Relaxed point defects in Bi4Ti3O12 (Cc)

Each is one defect in a periodic cell, named by the atoms that it adds and removes. Nearby atoms may have rearranged, and its site needn't be the most stable one. Unless it was free, the lattice is the bulk crystal's, which may come from another functional.

Bi in place of one Ti atom (Bi33O96Ti23, charge +1), loosely relaxed in r2SCAN:
152
Lattice="0.0104 0 -10.9134 0.0052 -10.7933 -5.4567 -16.5912 2.6983 0.0072" pbc="T T T"
O -10.615 -7.997 -15.334
O -15.241 -8.103 -15.13
O -4.965 -9.036 -14.282
O -0.933 -9.772 -14.088
Ti -2.684 -9.481 -14.072
Ti -6.907 -9.43 -13.991
Bi -4.839 -6.736 -13.888
Bi -9.171 -6.724 -13.746
Bi -13.993 -6.757 -13.64
Bi -16.493 -4.007 -13.636
O -2.756 -7.759 -13.201
O -7.108 -7.844 -13.015
O -10.97 -5.591 -12.887
O -10.622 -8.185 -12.604
O -6.539 -5.229 -12.622
O -3.353 -5.161 -12.629
O -10.617 -2.792 -12.609
O -15.245 -8.088 -12.401
O -15.229 -5.387 -12.389
O -15.224 -2.677 -12.414
O -4.894 -7.217 -11.56
O -8.795 -6.399 -11.49
O -4.965 -1.719 -11.509
O -8.831 -1.009 -11.487
O -12.961 -6.963 -11.287
Ti -11.224 -6.755 -11.264
Ti -6.914 -6.757 -11.271
Bi -2.751 -6.763 -11.343
O -0.755 -6.469 -11.299
O -12.953 -1.559 -11.29
Ti -11.215 -1.353 -11.265
Ti -2.686 -1.386 -11.304
Ti -6.921 -1.342 -11.258
O -0.933 -1.075 -11.344
Bi -4.816 -9.563 -11.017
Bi -9.177 -4.061 -11.012
Bi -4.865 -3.974 -11.011
Bi -16.542 -6.784 -10.875
Bi -14.006 -4.034 -10.919
Bi -16.515 -1.379 -10.89
Bi -13.995 1.363 -10.913
O -2.759 -8.576 -10.357
O -7.127 -8.321 -10.284
O -2.826 -2.979 -10.292
O -7.13 -2.935 -10.281
O -10.979 -5.204 -10.166
O -10.985 0.194 -10.157
O -10.622 -7.998 -9.877
O -6.549 -5.57 -9.9
O -10.617 -2.607 -9.882
O -6.602 -0.165 -9.882
O -3.269 -0.171 -9.876
O -3.384 -5.523 -9.792
O -15.246 -8.102 -9.666
O -15.232 -2.69 -9.668
O -15.241 -5.404 -9.647
O -15.24 -0.004 -9.646
O -4.962 -9.059 -8.782
O -8.818 -4.405 -8.774
O -4.98 -3.612 -8.771
O -8.831 1.012 -8.753
O -0.935 -9.756 -8.587
O -0.959 -4.343 -8.626
Ti -2.705 -4.015 -8.552
O -12.958 -3.828 -8.561
O -12.961 1.571 -8.56
Ti -2.695 -9.454 -8.533
Ti -6.907 -9.432 -8.528
Ti -11.219 -4.039 -8.538
Ti -6.919 -4.029 -8.519
Ti -11.221 1.359 -8.53
Bi -9.187 -6.724 -8.289
Bi -4.837 -6.747 -8.258
Bi -9.182 -1.313 -8.28
Bi -4.772 -1.331 -8.306
Bi -14.005 -6.743 -8.187
Bi -16.536 -3.997 -8.167
Bi -13.997 -1.347 -8.184
Bi -16.542 1.403 -8.161
O -7.137 -7.851 -7.551
O -2.82 -7.81 -7.6
O -2.821 -2.401 -7.563
O -7.177 -2.47 -7.538
O -10.988 -5.592 -7.439
O -10.996 -0.194 -7.433
O -6.572 -5.229 -7.158
O -10.622 -2.792 -7.152
O -6.587 0.176 -7.16
O -3.283 0.18 -7.153
O -10.628 -8.19 -7.15
O -3.294 -5.225 -7.135
O -15.249 -8.081 -6.941
O -15.252 -5.38 -6.926
O -15.249 -2.687 -6.947
O -15.257 0.008 -6.919
O -4.977 -1.737 -6.07
O -4.974 -7.164 -6.031
O -8.832 -6.397 -6.041
O -8.833 -0.989 -6.039
Ti -2.7 -6.759 -5.858
O -0.949 -6.458 -5.897
O -0.947 -1.037 -5.885
O -12.963 -6.959 -5.829
Ti -6.935 -6.771 -5.8
Ti -11.223 -6.75 -5.81
O -12.96 -1.57 -5.825
Ti -11.221 -1.355 -5.805
Ti -6.925 -1.382 -5.805
Ti -2.694 -1.344 -5.848
Bi -4.752 -9.462 -5.596
Bi -4.759 -4.055 -5.603
Bi -9.179 -4.068 -5.55
Bi -13.992 -4.044 -5.467
Bi -9.171 1.326 -5.549
Bi -14.015 1.352 -5.454
Bi -16.541 -6.792 -5.44
Bi -16.538 -1.39 -5.44
O -2.81 -8.405 -4.889
O -2.804 -2.988 -4.866
O -7.185 -8.315 -4.809
O -7.174 -2.925 -4.811
O -10.987 -5.204 -4.706
O -10.985 0.195 -4.706
O -6.575 -5.571 -4.43
O -3.305 -5.569 -4.429
O -10.616 -2.604 -4.42
O -6.588 -0.172 -4.433
O -3.307 -0.211 -4.399
O -15.248 -5.408 -4.203
O -15.241 -2.704 -4.228
O -15.263 -0.013 -4.193
O -4.971 -3.625 -3.359
O -8.821 -4.411 -3.307
O -8.828 1.01 -3.314
O -0.961 -4.346 -3.16
Ti -2.699 -4 -3.166
Ti -11.224 -4.04 -3.081
Ti -6.909 -4.025 -3.074
O -12.962 -3.833 -3.113
Ti -11.227 1.356 -3.081
O -12.968 1.556 -3.106
Bi -4.774 -1.348 -2.854
Bi -9.179 -1.322 -2.824
Bi -14 -1.337 -2.731
Bi -16.557 1.408 -2.693
O -7.156 -2.474 -2.081
O -2.82 -2.406 -2.127
O -10.988 -0.193 -1.978
O -6.619 0.173 -1.698
O -3.273 0.157 -1.678
O -15.248 0.021 -1.464
Bi -9.192 1.329 -0.09

Bi in place of one Ti atom (Bi33O96Ti23, charge -1), loosely relaxed in r2SCAN:
152
Lattice="0.0104 0 -10.9134 0.0052 -10.7933 -5.4567 -16.5912 2.6983 0.0072" pbc="T T T"
O -7.139 -8.303 -15.689
O -10.562 -7.961 -15.351
O -15.298 -8.119 -15.142
O -4.939 -9.039 -14.229
O -0.96 -9.764 -14.093
Ti -6.887 -9.441 -13.988
Ti -2.709 -9.433 -14.017
Bi -9.136 -6.727 -13.79
Bi -4.745 -6.725 -13.754
Bi -0.06 -6.657 -13.658
Bi -14.12 -6.74 -13.584
O -11.008 -5.631 -13.134
O -7.166 -7.916 -12.952
O -2.784 -7.817 -13.016
O -10.358 -8.359 -12.726
O -6.492 -5.24 -12.639
O -3.273 -5.232 -12.599
O -10.681 -2.829 -12.582
O -15.38 -8.12 -12.434
O -15.431 -5.353 -12.404
O -15.301 -2.685 -12.427
O -4.945 -7.157 -11.512
O -8.758 -6.252 -11.537
O -4.899 -1.778 -11.526
O -8.758 -1.021 -11.504
Ti -2.705 -6.761 -11.287
Ti -6.9 -6.748 -11.259
O -0.962 -6.406 -11.344
O -12.998 -1.546 -11.304
Ti -11.264 -1.353 -11.277
Ti -6.841 -1.366 -11.265
Ti -2.711 -1.379 -11.285
O -0.953 -1.064 -11.326
O -13.507 -6.794 -11.24
Bi -11.372 -6.805 -11.246
Bi -4.734 -9.464 -11.044
Bi -4.759 -4.07 -11.033
Bi -9.155 -3.99 -10.997
Bi -0.066 -9.522 -10.879
Bi -14.124 -4.134 -10.933
Bi 0.009 -4.102 -10.891
Bi -14.038 1.368 -10.917
O -2.778 -8.382 -10.296
O -2.787 -2.994 -10.296
O -7.052 -2.911 -10.26
O -11.015 0.266 -10.254
O -7.184 -8.27 -10.208
O -11.025 -4.919 -10.201
O -3.271 -5.58 -9.86
O -6.524 -5.549 -9.897
O -6.473 -0.157 -9.914
O -3.285 -0.172 -9.873
O -10.631 -2.46 -9.819
O -10.303 -8.145 -9.693
O -15.3 -2.715 -9.669
O -15.271 -0.009 -9.652
O -15.35 -8.129 -9.646
O -15.403 -5.394 -9.63
O -4.93 -9.023 -8.801
O -8.779 -4.329 -8.776
O -4.908 -3.661 -8.781
O -8.765 0.888 -8.847
O -0.966 -9.755 -8.596
Ti -2.716 -9.434 -8.551
O -0.947 -4.322 -8.614
Ti -2.708 -4.031 -8.559
Ti -11.188 1.334 -8.591
Ti -6.86 -9.455 -8.514
Ti -11.27 -4.016 -8.521
Ti -6.865 -4.036 -8.53
O -13.019 -3.83 -8.512
O -12.92 1.653 -8.494
Bi -4.736 -6.721 -8.305
Bi -9.158 -1.369 -8.292
Bi -4.762 -1.352 -8.306
Bi -14.087 -6.749 -8.211
Bi -9.08 -6.711 -8.245
Bi -0.04 -6.688 -8.154
Bi -14.034 -1.387 -8.187
Bi -0.034 -1.354 -8.206
O -2.804 -7.812 -7.56
O -2.79 -2.417 -7.57
O -7.171 -7.925 -7.487
O -10.987 -5.629 -7.521
O -7.042 -2.48 -7.532
O -10.968 -0.255 -7.506
O -6.568 -5.263 -7.179
O -6.551 0.148 -7.169
O -10.563 -8.202 -7.116
O -3.266 -5.234 -7.14
O -10.629 -2.816 -7.125
O -3.27 0.166 -7.139
O -15.284 -8.1 -6.948
O -15.33 -5.387 -6.925
O -15.294 -2.693 -6.943
O -15.307 -0.004 -6.938
O -4.952 -7.142 -6.054
O -4.908 -1.75 -6.056
O -8.797 -6.345 -6.012
O -8.783 -1.083 -6.017
O -12.957 -6.965 -5.871
O -0.961 -6.447 -5.869
O -12.98 -1.545 -5.872
O -0.96 -1.088 -5.867
Ti -6.88 -6.764 -5.779
Ti -2.711 -6.76 -5.822
Ti -11.218 -6.741 -5.844
Ti -6.865 -1.384 -5.808
Ti -2.716 -1.374 -5.832
Ti -11.239 -1.337 -5.835
Bi -4.753 -9.469 -5.567
Bi -4.755 -4.052 -5.568
Bi -9.176 -4.034 -5.564
Bi -14.075 -4.07 -5.468
Bi -9.06 1.26 -5.535
Bi -14.09 1.407 -5.473
Bi -0.035 -9.506 -5.429
Bi 0.004 -4.066 -5.45
O -2.8 -8.378 -4.829
O -10.999 -5.134 -4.821
O -2.805 -2.992 -4.84
O -7.053 -2.93 -4.808
O -10.968 0.204 -4.748
O -6.51 -0.14 -4.467
O -6.538 -5.562 -4.423
O -3.273 -5.568 -4.405
O -10.659 -2.579 -4.426
O -3.275 -0.163 -4.416
O -15.355 -5.391 -4.206
O -15.29 -2.692 -4.231
O -15.291 -0.004 -4.196
O -8.794 -4.34 -3.327
O -4.919 -3.653 -3.333
O -8.721 0.826 -3.258
O -12.899 1.693 -3.207
O -0.952 -4.307 -3.145
Ti -11.27 -4.01 -3.135
Ti -6.884 -4.034 -3.08
Ti -2.713 -4.027 -3.101
O -13.019 -3.82 -3.125
Ti -11.17 1.347 -3.077
Bi -4.751 -1.348 -2.856
Bi -9.162 -1.385 -2.814
Bi -14.043 -1.385 -2.738
Bi -0.022 -1.334 -2.692
O -7.081 -2.467 -2.088
O -2.79 -2.408 -2.116
O -10.97 -0.23 -2.006
O -6.46 0.152 -1.699
O -3.29 0.167 -1.681
O -15.268 0.02 -1.47
Bi -9.161 1.316 -0.132
